Relaxed surfaces of La2Ir7 (R-3m)

Miller indices refer to the conventional cell with roughly a = 5.4 Å, c = 39.5 Å. A slab's termination, or an adsorbate's site, needn't be the most stable one. Unless it was free, the lattice is the bulk crystal's, which may come from another functional.

A (0001) slab (14 Ir and 4 La atoms), relaxed in RPBE with the first 9 atoms held:
18
Lattice="5.4271 0 0 -2.7136 4.7 0 0 0 28.18" pbc="T T F"
Ir 0 0 12.29
Ir 0 3.133 12.261
La 2.714 1.567 12.464
Ir 0 1.567 14.474
Ir -1.357 3.917 14.474
Ir 1.357 3.917 14.474
La 2.714 1.567 16.485
Ir 0 0 16.688
Ir 0 3.133 16.659
Ir 0 0 8.006
La 2.714 1.567 8.433
Ir 0 1.577 10.141
Ir -1.348 3.912 10.141
Ir 1.348 3.912 10.141
Ir 0 1.569 18.808
Ir -1.355 3.915 18.808
Ir 1.355 3.915 18.808
La 2.714 1.567 20.272

A (0001) slab with CO added as an adsorbate (1 C, 14 Ir, 4 La and 1 O atoms), relaxed in RPBE with the first 13 atoms held:
20
Lattice="5.4271 0 0 -2.7136 4.7 0 0 0 28.18" pbc="T T F"
La 2.714 1.567 6.658
Ir 0 1.569 8.122
Ir -1.355 3.915 8.122
Ir 1.355 3.915 8.122
Ir 0 0 10.242
Ir 0 3.133 10.271
La 2.714 1.567 10.445
Ir 0 1.567 12.456
Ir -1.357 3.917 12.456
Ir 1.357 3.917 12.456
La 2.714 1.567 14.466
Ir 0 0 14.64
Ir 0 3.133 14.669
Ir 0 1.567 16.783
Ir -1.356 3.917 16.784
Ir 1.356 3.917 16.784
La 2.714 1.567 18.61
Ir -2.714 4.699 19.002
C 2.714 4.689 20.858
O 2.714 4.674 22.033

A (0001) slab (14 Ir and 4 La atoms), relaxed in RPBE with the first 13 atoms held:
18
Lattice="5.4271 0 0 -2.7136 4.7 0 0 0 28.18" pbc="T T F"
La 2.714 1.567 6.658
Ir 0 1.569 8.122
Ir -1.355 3.915 8.122
Ir 1.355 3.915 8.122
Ir 0 0 10.242
Ir 0 3.133 10.271
La 2.714 1.567 10.445
Ir 0 1.567 12.456
Ir -1.357 3.917 12.456
Ir 1.357 3.917 12.456
La 2.714 1.567 14.466
Ir 0 0 14.64
Ir 0 3.133 14.669
Ir 0 1.573 16.788
Ir -1.351 3.913 16.788
Ir 1.351 3.913 16.788
La 2.714 1.567 18.493
Ir 0 0 18.927

A (0001) slab with C added as an adsorbate (1 C, 28 Ir and 8 La atoms), relaxed in r2SCAN with the first 27 atoms held:
37
Lattice="5.3699 0 0 0 9.301 0 0 0 28.8155" pbc="T T F"
Ir 0 9.286 6.746
La 2.685 1.517 7.239
La 0 6.218 7.329
Ir 0 1.564 8.845
Ir 1.347 3.88 8.885
Ir 4.023 3.88 8.885
Ir 2.685 6.194 8.896
Ir 1.35 8.514 8.869
Ir 4.02 8.514 8.869
Ir 0 0 10.997
Ir 0 3.1 10.965
Ir 2.685 4.651 10.997
Ir 2.685 7.751 10.965
La 2.685 1.55 11.168
La 0 6.201 11.168
Ir 0 1.55 13.158
Ir 1.342 3.875 13.158
Ir 4.027 3.875 13.158
Ir 2.685 6.201 13.158
Ir 1.342 8.526 13.158
Ir 4.027 8.526 13.158
La 2.685 1.55 15.148
La 0 6.201 15.148
Ir 0 3.1 15.319
Ir 2.685 7.751 15.319
Ir 0 0 15.351
Ir 2.685 4.651 15.351
Ir 1.337 3.892 17.434
Ir 4.033 3.892 17.434
Ir 0 1.554 17.462
Ir 2.685 6.098 17.524
Ir 1.28 8.592 17.529
Ir 4.09 8.591 17.528
C 2.685 7.731 18.565
La 2.685 1.668 19.122
La 0 6.094 19.105
Ir 0 3.158 19.6

A (0001) slab with C added as an adsorbate (1 C, 28 Ir and 8 La atoms), relaxed in r2SCAN with the first 27 atoms held:
37
Lattice="5.3699 0 0 0 9.301 0 0 0 28.8155" pbc="T T F"
Ir 0 9.286 6.746
La 2.685 1.517 7.239
La 0 6.218 7.329
Ir 0 1.564 8.845
Ir 1.347 3.88 8.885
Ir 4.023 3.88 8.885
Ir 2.685 6.194 8.896
Ir 1.35 8.514 8.869
Ir 4.02 8.514 8.869
Ir 0 0 10.997
Ir 0 3.1 10.965
Ir 2.685 4.651 10.997
Ir 2.685 7.751 10.965
La 2.685 1.55 11.168
La 0 6.201 11.168
Ir 0 1.55 13.158
Ir 1.342 3.875 13.158
Ir 4.027 3.875 13.158
Ir 2.685 6.201 13.158
Ir 1.342 8.526 13.158
Ir 4.027 8.526 13.158
La 2.685 1.55 15.148
La 0 6.201 15.148
Ir 0 3.1 15.319
Ir 2.685 7.751 15.319
Ir 0 0 15.351
Ir 2.685 4.651 15.351
Ir 0 1.536 17.449
Ir 1.336 8.54 17.426
Ir 4.034 8.54 17.426
Ir 1.298 3.811 17.509
Ir 4.072 3.811 17.509
Ir 2.685 6.355 17.524
C 2.685 4.751 18.533
La 0 6.136 19.047
La 2.685 1.512 19.164
Ir 0 2.884 19.665

A (0001) slab with C added as an adsorbate (1 C, 28 Ir and 8 La atoms), relaxed in r2SCAN with the first 27 atoms held:
37
Lattice="5.3699 0 0 0 9.301 0 0 0 28.8155" pbc="T T F"
Ir 0 9.286 6.746
La 2.685 1.517 7.239
La 0 6.218 7.329
Ir 0 1.564 8.845
Ir 1.347 3.88 8.885
Ir 4.023 3.88 8.885
Ir 2.685 6.194 8.896
Ir 1.35 8.514 8.869
Ir 4.02 8.514 8.869
Ir 0 0 10.997
Ir 0 3.1 10.965
Ir 2.685 4.651 10.997
Ir 2.685 7.751 10.965
La 2.685 1.55 11.168
La 0 6.201 11.168
Ir 0 1.55 13.158
Ir 1.342 3.875 13.158
Ir 4.027 3.875 13.158
Ir 2.685 6.201 13.158
Ir 1.342 8.526 13.158
Ir 4.027 8.526 13.158
La 2.685 1.55 15.148
La 0 6.201 15.148
Ir 0 3.1 15.319
Ir 2.685 7.751 15.319
Ir 0 0 15.351
Ir 2.685 4.651 15.351
Ir 5.369 1.521 17.448
Ir 1.359 3.893 17.437
Ir 4.01 3.892 17.436
Ir 2.683 6.213 17.43
Ir 1.348 8.518 17.437
Ir 4.019 8.52 17.437
La 5.368 6.219 19.015
La 2.676 1.534 19.123
Ir 5.36 3.102 19.578
C 0.006 3.134 21.27

A (0001) slab with CH3 added as an adsorbate (1 C, 3 H, 28 Ir and 8 La atoms), relaxed in r2SCAN with the first 27 atoms held:
40
Lattice="5.3699 0 0 0 9.301 0 0 0 28.8155" pbc="T T F"
Ir 0 9.286 6.746
La 2.685 1.517 7.239
La 0 6.218 7.329
Ir 0 1.564 8.845
Ir 1.347 3.88 8.885
Ir 4.023 3.88 8.885
Ir 2.685 6.194 8.896
Ir 1.35 8.514 8.869
Ir 4.02 8.514 8.869
Ir 0 0 10.997
Ir 0 3.1 10.965
Ir 2.685 4.651 10.997
Ir 2.685 7.751 10.965
La 2.685 1.55 11.168
La 0 6.201 11.168
Ir 0 1.55 13.158
Ir 1.342 3.875 13.158
Ir 4.027 3.875 13.158
Ir 2.685 6.201 13.158
Ir 1.342 8.526 13.158
Ir 4.027 8.526 13.158
La 2.685 1.55 15.148
La 0 6.201 15.148
Ir 0 3.1 15.319
Ir 2.685 7.751 15.319
Ir 0 0 15.351
Ir 2.685 4.651 15.351
Ir 1.326 3.881 17.437
Ir 2.674 6.203 17.427
Ir 1.338 8.517 17.429
Ir 4.017 8.516 17.429
Ir 5.347 1.542 17.472
Ir 4.009 3.883 17.453
La 0.005 6.119 18.985
La 2.623 1.618 19.106
Ir 5.21 3.025 19.635
C 4.341 2.502 21.453
H 4.311 1.417 21.648
H 3.323 2.897 21.621
H 4.942 2.924 22.271

A (0001) slab with CH3 added as an adsorbate (1 C, 3 H, 28 Ir and 8 La atoms), relaxed in r2SCAN with the first 27 atoms held:
40
Lattice="5.3699 0 0 0 9.301 0 0 0 28.8155" pbc="T T F"
Ir 0 9.286 6.746
La 2.685 1.517 7.239
La 0 6.218 7.329
Ir 0 1.564 8.845
Ir 1.347 3.88 8.885
Ir 4.023 3.88 8.885
Ir 2.685 6.194 8.896
Ir 1.35 8.514 8.869
Ir 4.02 8.514 8.869
Ir 0 0 10.997
Ir 0 3.1 10.965
Ir 2.685 4.651 10.997
Ir 2.685 7.751 10.965
La 2.685 1.55 11.168
La 0 6.201 11.168
Ir 0 1.55 13.158
Ir 1.342 3.875 13.158
Ir 4.027 3.875 13.158
Ir 2.685 6.201 13.158
Ir 1.342 8.526 13.158
Ir 4.027 8.526 13.158
La 2.685 1.55 15.148
La 0 6.201 15.148
Ir 0 3.1 15.319
Ir 2.685 7.751 15.319
Ir 0 0 15.351
Ir 2.685 4.651 15.351
Ir 2.685 6.204 17.427
Ir 1.346 8.521 17.43
Ir 4.024 8.521 17.43
Ir 0 1.545 17.476
Ir 1.349 3.88 17.45
Ir 4.021 3.88 17.45
La 0 6.109 18.989
La 2.685 1.634 19.091
Ir 0 3.04 19.64
C 0 2.641 21.678
H 0 1.572 21.926
H 0.878 3.081 22.171
H 4.491 3.081 22.171

A (0001) slab (28 Ir and 8 La atoms), relaxed in r2SCAN with the first 27 atoms held:
36
Lattice="5.3699 0 0 0 9.301 0 0 0 28.8155" pbc="T T F"
Ir 0 9.286 6.746
La 2.685 1.517 7.239
La 0 6.218 7.329
Ir 0 1.564 8.845
Ir 1.347 3.88 8.885
Ir 4.023 3.88 8.885
Ir 2.685 6.194 8.896
Ir 1.35 8.514 8.869
Ir 4.02 8.514 8.869
Ir 0 0 10.997
Ir 0 3.1 10.965
Ir 2.685 4.651 10.997
Ir 2.685 7.751 10.965
La 2.685 1.55 11.168
La 0 6.201 11.168
Ir 0 1.55 13.158
Ir 1.342 3.875 13.158
Ir 4.027 3.875 13.158
Ir 2.685 6.201 13.158
Ir 1.342 8.526 13.158
Ir 4.027 8.526 13.158
La 2.685 1.55 15.148
La 0 6.201 15.148
Ir 0 3.1 15.319
Ir 2.685 7.751 15.319
Ir 0 0 15.351
Ir 2.685 4.651 15.351
Ir 1.351 3.89 17.447
Ir 4.022 3.891 17.449
Ir 2.686 6.209 17.421
Ir 1.347 8.52 17.43
Ir 4.024 8.521 17.43
Ir 0.002 1.538 17.473
La 0.003 6.185 18.987
La 2.685 1.577 19.079
Ir 5.364 3.108 19.567

A (0001) slab (28 Ir and 8 La atoms), relaxed in HSE06+D4 with the first 27 atoms held:
36
Lattice="5.3699 0 0 0 9.301 0 0 0 28.8155" pbc="T T F"
Ir 0 9.286 6.746
La 2.685 1.517 7.239
La 0 6.218 7.329
Ir 0 1.564 8.845
Ir 1.347 3.88 8.885
Ir 4.023 3.88 8.885
Ir 2.685 6.194 8.896
Ir 1.35 8.514 8.869
Ir 4.02 8.514 8.869
Ir 0 0 10.997
Ir 0 3.1 10.965
Ir 2.685 4.651 10.997
Ir 2.685 7.751 10.965
La 2.685 1.55 11.168
La 0 6.201 11.168
Ir 0 1.55 13.158
Ir 1.342 3.875 13.158
Ir 4.027 3.875 13.158
Ir 2.685 6.201 13.158
Ir 1.342 8.526 13.158
Ir 4.027 8.526 13.158
La 2.685 1.55 15.148
La 0 6.201 15.148
Ir 0 3.1 15.319
Ir 2.685 7.751 15.319
Ir 0 0 15.351
Ir 2.685 4.651 15.351
Ir 0 1.548 17.441
Ir 1.343 3.887 17.407
Ir 4.027 3.887 17.407
Ir 2.685 6.21 17.39
Ir 1.348 8.531 17.39
Ir 4.022 8.531 17.39
La 0 6.184 18.9
La 2.685 1.58 18.973
Ir 0 3.118 19.537

A (0001) slab with C added as an adsorbate (1 C, 28 Ir and 8 La atoms), relaxed in HSE06+D4 with the first 27 atoms held:
37
Lattice="5.3699 0 0 0 9.301 0 0 0 28.8155" pbc="T T F"
Ir 0 9.286 6.746
La 2.685 1.517 7.239
La 0 6.218 7.329
Ir 0 1.564 8.845
Ir 1.347 3.88 8.885
Ir 4.023 3.88 8.885
Ir 2.685 6.194 8.896
Ir 1.35 8.514 8.869
Ir 4.02 8.514 8.869
Ir 0 0 10.997
Ir 0 3.1 10.965
Ir 2.685 4.651 10.997
Ir 2.685 7.751 10.965
La 2.685 1.55 11.168
La 0 6.201 11.168
Ir 0 1.55 13.158
Ir 1.342 3.875 13.158
Ir 4.027 3.875 13.158
Ir 2.685 6.201 13.158
Ir 1.342 8.526 13.158
Ir 4.027 8.526 13.158
La 2.685 1.55 15.148
La 0 6.201 15.148
Ir 0 3.1 15.319
Ir 2.685 7.751 15.319
Ir 0 0 15.351
Ir 2.685 4.651 15.351
Ir 0 1.559 17.437
Ir 1.324 3.915 17.394
Ir 4.046 3.916 17.394
Ir 2.685 6.103 17.487
Ir 1.277 8.605 17.49
Ir 4.094 8.604 17.489
C 2.685 7.744 18.475
La 2.685 1.691 19.009
La 0 6.104 19.015
Ir 0 3.166 19.561

A (0001) slab with CH3 added as an adsorbate (1 C, 3 H, 28 Ir and 8 La atoms), relaxed in HSE06+D4 with the first 27 atoms held:
40
Lattice="5.3699 0 0 0 9.301 0 0 0 28.8155" pbc="T T F"
Ir 0 9.286 6.746
La 2.685 1.517 7.239
La 0 6.218 7.329
Ir 0 1.564 8.845
Ir 1.347 3.88 8.885
Ir 4.023 3.88 8.885
Ir 2.685 6.194 8.896
Ir 1.35 8.514 8.869
Ir 4.02 8.514 8.869
Ir 0 0 10.997
Ir 0 3.1 10.965
Ir 2.685 4.651 10.997
Ir 2.685 7.751 10.965
La 2.685 1.55 11.168
La 0 6.201 11.168
Ir 0 1.55 13.158
Ir 1.342 3.875 13.158
Ir 4.027 3.875 13.158
Ir 2.685 6.201 13.158
Ir 1.342 8.526 13.158
Ir 4.027 8.526 13.158
La 2.685 1.55 15.148
La 0 6.201 15.148
Ir 0 3.1 15.319
Ir 2.685 7.751 15.319
Ir 0 0 15.351
Ir 2.685 4.651 15.351
Ir 5.353 1.55 17.444
Ir 1.321 3.88 17.381
Ir 4.026 3.894 17.421
Ir 2.68 6.207 17.394
Ir 1.339 8.522 17.388
Ir 4.017 8.521 17.388
La 0.019 6.128 18.905
La 2.632 1.614 18.995
Ir 5.204 3.038 19.59
C 4.204 2.496 21.313
H 3.169 2.874 21.422
H 4.185 1.41 21.512
H 4.747 2.933 22.163

A (0001) slab with CO added as an adsorbate (1 C, 28 Ir, 8 La and 1 O atoms), relaxed in r2SCAN with the first 27 atoms held:
38
Lattice="5.3699 0 0 0 9.301 0 0 0 28.8155" pbc="T T F"
Ir 0 9.286 6.746
La 2.685 1.517 7.239
La 0 6.218 7.329
Ir 0 1.564 8.845
Ir 1.347 3.88 8.885
Ir 4.023 3.88 8.885
Ir 2.685 6.194 8.896
Ir 1.35 8.514 8.869
Ir 4.02 8.514 8.869
Ir 0 0 10.997
Ir 0 3.1 10.965
Ir 2.685 4.651 10.997
Ir 2.685 7.751 10.965
La 2.685 1.55 11.168
La 0 6.201 11.168
Ir 0 1.55 13.158
Ir 1.342 3.875 13.158
Ir 4.027 3.875 13.158
Ir 2.685 6.201 13.158
Ir 1.342 8.526 13.158
Ir 4.027 8.526 13.158
La 2.685 1.55 15.148
La 0 6.201 15.148
Ir 0 3.1 15.319
Ir 2.685 7.751 15.319
Ir 0 0 15.351
Ir 2.685 4.651 15.351
Ir 1.338 3.929 17.438
Ir 4.032 3.929 17.439
Ir 2.685 6.232 17.423
Ir 1.352 8.556 17.435
Ir 4.017 8.558 17.435
Ir 5.369 1.579 17.456
La 0 6.213 19.045
La 2.686 1.594 19.126
Ir 0.007 3.03 19.629
C 0.012 4.171 21.033
O 0.014 5.183 21.668

A (0001) slab with CO added as an adsorbate (1 C, 28 Ir, 8 La and 1 O atoms), relaxed in r2SCAN with the first 27 atoms held:
38
Lattice="5.3699 0 0 0 9.301 0 0 0 28.8155" pbc="T T F"
Ir 0 9.286 6.746
La 2.685 1.517 7.239
La 0 6.218 7.329
Ir 0 1.564 8.845
Ir 1.347 3.88 8.885
Ir 4.023 3.88 8.885
Ir 2.685 6.194 8.896
Ir 1.35 8.514 8.869
Ir 4.02 8.514 8.869
Ir 0 0 10.997
Ir 0 3.1 10.965
Ir 2.685 4.651 10.997
Ir 2.685 7.751 10.965
La 2.685 1.55 11.168
La 0 6.201 11.168
Ir 0 1.55 13.158
Ir 1.342 3.875 13.158
Ir 4.027 3.875 13.158
Ir 2.685 6.201 13.158
Ir 1.342 8.526 13.158
Ir 4.027 8.526 13.158
La 2.685 1.55 15.148
La 0 6.201 15.148
Ir 0 3.1 15.319
Ir 2.685 7.751 15.319
Ir 0 0 15.351
Ir 2.685 4.651 15.351
Ir 0.042 1.526 17.444
Ir 1.394 3.847 17.445
Ir 4.065 3.877 17.44
Ir 2.713 6.199 17.43
Ir 1.36 8.509 17.432
Ir 4.039 8.504 17.434
La 0.034 6.184 19.011
La 2.696 1.554 19.157
Ir 5.287 3.122 19.624
C 0.769 2.436 21.068
O 1.52 1.821 21.76

A (0001) slab with CO added as an adsorbate (1 C, 28 Ir, 8 La and 1 O atoms), relaxed in HSE06+D4 with the first 27 atoms held:
38
Lattice="5.3699 0 0 0 9.301 0 0 0 28.8155" pbc="T T F"
Ir 0 9.286 6.746
La 2.685 1.517 7.239
La 0 6.218 7.329
Ir 0 1.564 8.845
Ir 1.347 3.88 8.885
Ir 4.023 3.88 8.885
Ir 2.685 6.194 8.896
Ir 1.35 8.514 8.869
Ir 4.02 8.514 8.869
Ir 0 0 10.997
Ir 0 3.1 10.965
Ir 2.685 4.651 10.997
Ir 2.685 7.751 10.965
La 2.685 1.55 11.168
La 0 6.201 11.168
Ir 0 1.55 13.158
Ir 1.342 3.875 13.158
Ir 4.027 3.875 13.158
Ir 2.685 6.201 13.158
Ir 1.342 8.526 13.158
Ir 4.027 8.526 13.158
La 2.685 1.55 15.148
La 0 6.201 15.148
Ir 0 3.1 15.319
Ir 2.685 7.751 15.319
Ir 0 0 15.351
Ir 2.685 4.651 15.351
Ir 5.369 1.589 17.419
Ir 1.335 3.939 17.4
Ir 4.036 3.942 17.401
Ir 2.685 6.235 17.387
Ir 1.355 8.567 17.397
Ir 4.015 8.565 17.396
La 2.686 1.595 19.019
La 0.001 6.222 18.96
Ir 0.002 3.021 19.577
C 0.006 4.2 20.938
O 0.008 5.212 21.558

A (0001) slab (28 Ir and 8 La atoms), relaxed in RPBE with the first 18 atoms held:
36
Lattice="5.4271 0 0 0 9.4001 0 0 0 28.9488" pbc="T T F"
Ir 0 0 12.29
Ir 0 3.133 12.261
Ir 2.714 4.7 12.29
Ir 2.714 7.833 12.261
La 2.714 1.567 12.464
La 0 6.267 12.464
Ir 0 1.567 14.474
Ir 1.357 3.917 14.474
Ir 4.07 3.917 14.474
Ir 2.714 6.267 14.474
Ir 1.357 8.617 14.474
Ir 4.07 8.617 14.474
La 2.714 1.567 16.485
La 0 6.267 16.485
Ir 0 0 16.688
Ir 0 3.133 16.659
Ir 2.714 4.7 16.688
Ir 2.714 7.833 16.659
Ir 0 9.385 7.99
La 2.714 1.531 8.507
La 0 6.288 8.598
Ir 0 1.585 10.112
Ir 1.367 8.603 10.136
Ir 4.06 8.603 10.136
Ir 1.362 3.924 10.153
Ir 4.066 3.924 10.153
Ir 2.714 6.259 10.166
Ir 0 1.549 18.837
Ir 1.367 3.931 18.813
Ir 4.06 3.931 18.813
Ir 2.714 6.274 18.783
Ir 1.362 8.61 18.796
Ir 4.066 8.61 18.796
La 2.714 1.602 20.442
La 0 6.246 20.351
Ir 0 3.149 20.959

A (0001) slab (28 Ir and 8 La atoms), relaxed in RPBE with the first 21 atoms held:
36
Lattice="5.4271 0 0 0 9.4001 0 0 0 28.9488" pbc="T T F"
Ir 0 9.385 6.74
La 2.714 1.531 7.257
La 0 6.288 7.348
Ir 0 1.585 8.862
Ir 1.362 3.924 8.903
Ir 4.066 3.924 8.903
Ir 2.714 6.259 8.916
Ir 1.367 8.603 8.886
Ir 4.06 8.603 8.886
Ir 0 0 11.04
Ir 0 3.133 11.011
Ir 2.714 4.7 11.04
Ir 2.714 7.833 11.011
La 2.714 1.567 11.214
La 0 6.267 11.214
Ir 0 1.567 13.224
Ir 1.357 3.917 13.224
Ir 4.07 3.917 13.224
Ir 2.714 6.267 13.224
Ir 1.357 8.617 13.224
Ir 4.07 8.617 13.224
La 0 6.241 15.226
La 2.714 1.593 15.282
Ir 0 3.125 15.394
Ir 2.714 4.713 15.413
Ir 2.714 7.933 15.426
Ir 0 9.304 15.444
Ir 1.365 3.94 17.542
Ir 4.062 3.94 17.542
Ir 2.714 6.282 17.503
Ir 0 1.543 17.556
Ir 1.358 8.606 17.588
Ir 4.069 8.606 17.588
La 0 6.231 19.1
La 2.714 1.619 19.202
Ir 0 3.119 19.686

A (0001) slab with C added as an adsorbate (1 C, 56 Ir and 16 La atoms), relaxed in RPBE with the first 42 atoms held:
73
Lattice="5.4271 9.4001 0 -5.4271 9.4001 0 0 0 28.9488" pbc="T T F"
Ir 0 9.385 6.74
Ir 0 18.785 6.74
La 0 6.288 7.348
La -2.714 10.931 7.257
La 2.714 10.931 7.257
La 0 15.688 7.348
Ir 0 1.585 8.862
Ir -1.362 3.924 8.903
Ir 1.362 3.924 8.903
Ir -2.714 6.259 8.916
Ir 2.714 6.259 8.916
Ir -4.06 8.603 8.886
Ir -1.367 8.603 8.886
Ir 1.367 8.603 8.886
Ir 4.06 8.603 8.886
Ir 0 10.985 8.862
Ir -1.362 13.324 8.903
Ir 1.362 13.324 8.903
Ir 0 0 11.04
Ir 0 3.133 11.011
Ir -2.714 4.7 11.04
Ir 2.714 4.7 11.04
Ir -2.714 7.833 11.011
Ir 2.714 7.833 11.011
Ir 0 9.4 11.04
Ir 0 12.533 11.011
La 0 6.267 11.214
La -2.714 10.967 11.214
La 2.714 10.967 11.214
La 0 15.667 11.214
Ir 0 1.567 13.224
Ir -1.357 3.917 13.224
Ir 1.357 3.917 13.224
Ir -2.714 6.267 13.224
Ir 2.714 6.267 13.224
Ir -4.07 8.617 13.224
Ir -1.357 8.617 13.224
Ir 1.357 8.617 13.224
Ir 4.07 8.617 13.224
Ir 0 10.967 13.224
Ir -1.357 13.317 13.224
Ir 1.357 13.317 13.224
La 0.124 6.256 15.233
La 2.575 10.962 15.245
La 0.162 15.694 15.239
La -2.819 10.952 15.276
Ir -0.209 3.155 15.423
Ir -2.508 4.639 15.425
Ir 2.941 7.869 15.436
Ir -0.174 9.344 15.436
Ir 5.213 9.406 15.438
Ir -0.208 12.607 15.428
Ir -2.499 14.076 15.44
Ir -2.484 7.888 15.477
Ir 1.393 3.934 17.459
Ir 2.765 6.282 17.537
Ir 1.399 8.604 17.456
Ir 0.061 10.979 17.539
Ir 1.386 13.344 17.47
Ir 0.069 1.574 17.567
Ir -2.664 6.19 17.614
Ir -4.13 8.672 17.567
Ir -1.336 3.961 17.666
Ir 4.09 8.616 17.654
Ir -1.343 13.375 17.675
Ir -1.198 8.69 17.775
C -2.729 7.852 18.653
La 0.212 6.191 19.162
La 2.729 11.004 19.173
La 0.066 15.601 19.171
La -2.677 11.109 19.271
Ir 0.13 3.16 19.712
Ir 0.093 12.535 19.711

A (0001) slab with C added as an adsorbate (1 C, 56 Ir and 16 La atoms), relaxed in RPBE with the first 42 atoms held:
73
Lattice="5.4271 9.4001 0 -5.4271 9.4001 0 0 0 28.9488" pbc="T T F"
Ir 0 9.385 6.74
Ir 0 18.785 6.74
La 0 6.288 7.348
La -2.714 10.931 7.257
La 2.714 10.931 7.257
La 0 15.688 7.348
Ir 0 1.585 8.862
Ir -1.362 3.924 8.903
Ir 1.362 3.924 8.903
Ir -2.714 6.259 8.916
Ir 2.714 6.259 8.916
Ir -4.06 8.603 8.886
Ir -1.367 8.603 8.886
Ir 1.367 8.603 8.886
Ir 4.06 8.603 8.886
Ir 0 10.985 8.862
Ir -1.362 13.324 8.903
Ir 1.362 13.324 8.903
Ir 0 0 11.04
Ir 0 3.133 11.011
Ir -2.714 4.7 11.04
Ir 2.714 4.7 11.04
Ir -2.714 7.833 11.011
Ir 2.714 7.833 11.011
Ir 0 9.4 11.04
Ir 0 12.533 11.011
La 0 6.267 11.214
La -2.714 10.967 11.214
La 2.714 10.967 11.214
La 0 15.667 11.214
Ir 0 1.567 13.224
Ir -1.357 3.917 13.224
Ir 1.357 3.917 13.224
Ir -2.714 6.267 13.224
Ir 2.714 6.267 13.224
Ir -4.07 8.617 13.224
Ir -1.357 8.617 13.224
Ir 1.357 8.617 13.224
Ir 4.07 8.617 13.224
Ir 0 10.967 13.224
Ir -1.357 13.317 13.224
Ir 1.357 13.317 13.224
La 0 6.408 15.201
La 0 15.519 15.229
La -2.781 10.986 15.264
La 2.781 10.986 15.264
Ir -2.59 4.668 15.413
Ir 2.59 4.668 15.413
Ir -2.879 7.928 15.432
Ir 2.879 7.928 15.432
Ir 0 9.595 15.437
Ir 0 12.309 15.443
Ir 0 3.33 15.456
Ir 0 18.569 15.456
Ir 0 1.549 17.471
Ir -2.718 6.284 17.486
Ir 2.718 6.284 17.486
Ir -1.36 8.606 17.496
Ir 1.36 8.606 17.496
Ir -1.365 13.349 17.515
Ir 1.365 13.349 17.515
Ir -1.375 3.984 17.63
Ir 1.375 3.984 17.63
Ir -4.066 8.614 17.658
Ir 4.066 8.614 17.658
Ir 0 10.905 17.702
La 0 6.328 19.092
La 0 15.642 19.123
La -2.707 10.988 19.227
La 2.707 10.988 19.227
Ir 0 3.041 19.73
Ir 0 12.615 19.669
C 0 2.909 21.442

A (0001) slab (56 Ir and 16 La atoms), relaxed in RPBE with the first 42 atoms held:
72
Lattice="5.4271 9.4001 0 -5.4271 9.4001 0 0 0 28.9488" pbc="T T F"
Ir 0 9.385 6.74
Ir 0 18.785 6.74
La 0 6.288 7.348
La -2.714 10.931 7.257
La 2.714 10.931 7.257
La 0 15.688 7.348
Ir 0 1.585 8.862
Ir -1.362 3.924 8.903
Ir 1.362 3.924 8.903
Ir -2.714 6.259 8.916
Ir 2.714 6.259 8.916
Ir -4.06 8.603 8.886
Ir -1.367 8.603 8.886
Ir 1.367 8.603 8.886
Ir 4.06 8.603 8.886
Ir 0 10.985 8.862
Ir -1.362 13.324 8.903
Ir 1.362 13.324 8.903
Ir 0 0 11.04
Ir 0 3.133 11.011
Ir -2.714 4.7 11.04
Ir 2.714 4.7 11.04
Ir -2.714 7.833 11.011
Ir 2.714 7.833 11.011
Ir 0 9.4 11.04
Ir 0 12.533 11.011
La 0 6.267 11.214
La -2.714 10.967 11.214
La 2.714 10.967 11.214
La 0 15.667 11.214
Ir 0 1.567 13.224
Ir -1.357 3.917 13.224
Ir 1.357 3.917 13.224
Ir -2.714 6.267 13.224
Ir 2.714 6.267 13.224
Ir -4.07 8.617 13.224
Ir -1.357 8.617 13.224
Ir 1.357 8.617 13.224
Ir 4.07 8.617 13.224
Ir 0 10.967 13.224
Ir -1.357 13.317 13.224
Ir 1.357 13.317 13.224
La 0.127 6.261 15.215
La 0.129 15.663 15.216
La -2.827 10.965 15.258
La 2.6 10.963 15.26
Ir -0.207 3.184 15.43
Ir -2.519 4.659 15.437
Ir -2.519 7.884 15.434
Ir 2.905 7.883 15.434
Ir -0.172 9.346 15.446
Ir 5.258 9.346 15.445
Ir -0.207 12.585 15.431
Ir -2.518 14.06 15.436
Ir 1.378 3.93 17.48
Ir -2.686 6.276 17.518
Ir 2.739 6.277 17.518
Ir -4.058 8.606 17.474
Ir 1.368 8.607 17.474
Ir 1.38 13.328 17.482
Ir 0.04 1.55 17.558
Ir 0.043 10.949 17.561
Ir -1.366 3.959 17.679
Ir -1.341 8.602 17.654
Ir 4.085 8.603 17.651
Ir -1.367 13.361 17.679
La 0.114 6.256 19.103
La 0.114 15.657 19.101
La -2.71 10.986 19.196
La 2.722 10.986 19.196
Ir 0.103 3.122 19.686
Ir 0.096 12.522 19.684
